Relaxed point defects in Al4B6O15 (R3)

Each is one defect in a periodic cell, named by the atoms that it adds and removes. Nearby atoms may have rearranged, and its site needn't be the most stable one. Unless it was free, the lattice is the bulk crystal's, which may come from another functional.

One O vacancy (Al16B24O59), relaxed in r2SCAN:
99
Lattice="5.7201 -3.3025 -8.6402 0 6.605 -8.6402 0 0 25.9207" pbc="T T T"
O 3.971 3.572 -12.578
B 5.239 1.148 -11.781
O 5.19 1.672 -10.487
Al 5.696 3.238 -9.549
Al 4.101 0.981 -9.133
O 4.266 2.713 -8.35
O 5.548 0.423 -7.984
B 3.855 3.708 -7.473
Al 4.519 -0.752 -6.955
O 1.224 5.669 -6.152
O 4.043 3.567 -6.1
O 4.308 0.529 -5.65
B 0.581 4.794 -5.298
B 5.293 1.355 -5.229
Al 2.792 -0.235 -4.794
O 5.264 1.765 -3.917
O 0.554 5.004 -3.931
O 2.582 1.301 -3.643
O 4.011 -0.702 -3.492
B 4.223 -1.974 -3.076
B 1.322 1.418 -3.114
Al 5.691 3.302 -2.999
Al 4.12 0.982 -2.625
O 4.611 -2.163 -1.774
O 4.283 2.725 -1.805
O 1.105 1.345 -1.744
O 5.566 0.408 -1.488
O 3.119 0.158 -1.322
B 1.915 0.603 -0.895
B 3.856 3.726 -0.94
Al 4.533 -0.786 -0.467
O 1.194 5.617 0.291
O 1.566 0.369 0.407
O 4.04 3.598 0.434
O 3.306 -1.744 0.659
O 4.32 0.507 0.837
B 0.564 4.761 1.173
Al 0.002 0.012 1.309
B 5.285 1.355 1.263
Al 2.802 -0.245 1.688
O 0.225 1.553 2.473
O 0.614 4.99 2.547
O 5.246 1.787 2.562
O 2.564 1.308 2.823
O 4.012 -0.699 2.993
B 1.295 1.417 3.338
B 4.248 -1.965 3.407
Al 4.104 1.01 3.847
O 4.255 2.759 4.633
O 4.606 -2.143 4.721
O 1.072 1.325 4.709
O 5.548 0.441 4.984
O 3.104 0.176 5.151
B 3.858 3.752 5.499
B 1.885 0.592 5.566
Al 4.512 -0.755 6.01
O 1.199 5.621 6.809
O 1.543 0.346 6.871
O 4.023 3.583 6.868
O 3.315 -1.734 7.165
O 4.307 0.517 7.324
B 5.287 1.355 7.739
B 0.562 4.754 7.679
Al 2.785 -0.241 8.178
O 0.211 1.501 8.969
O 5.257 1.776 9.041
O 0.606 4.996 9.044
O 2.551 1.295 9.323
O 3.962 -0.675 9.518
B 1.281 1.393 9.835
B 4.234 -1.93 9.951
Al 4.117 1.011 10.345
O 4.284 2.756 11.104
O 4.625 -2.077 11.247
O 1.079 1.308 11.214
O 5.597 0.444 11.445
O 3.184 0.311 11.764
B 3.83 3.73 11.971
Al 5.704 -3.267 12.109
B 1.919 0.65 12.102
Al 4.623 -0.616 12.641
O 1.207 5.649 13.279
O 1.549 0.375 13.394
O 3.351 -1.664 13.64
B 0.566 4.782 14.142
Al 2.734 -0.277 14.689
O 0.213 1.539 15.442
O 0.602 5.004 15.516
O 2.548 1.281 15.768
O 4.003 -0.691 15.931
B 1.286 1.421 16.301
B 4.248 -1.954 16.367
O 4.623 -2.125 17.668
O 1.086 1.355 17.674
O 3.1 0.172 18.103
B 1.897 0.619 18.534
O 1.555 0.387 19.84
O 3.301 -1.718 20.091
O 0.25 1.533 21.95
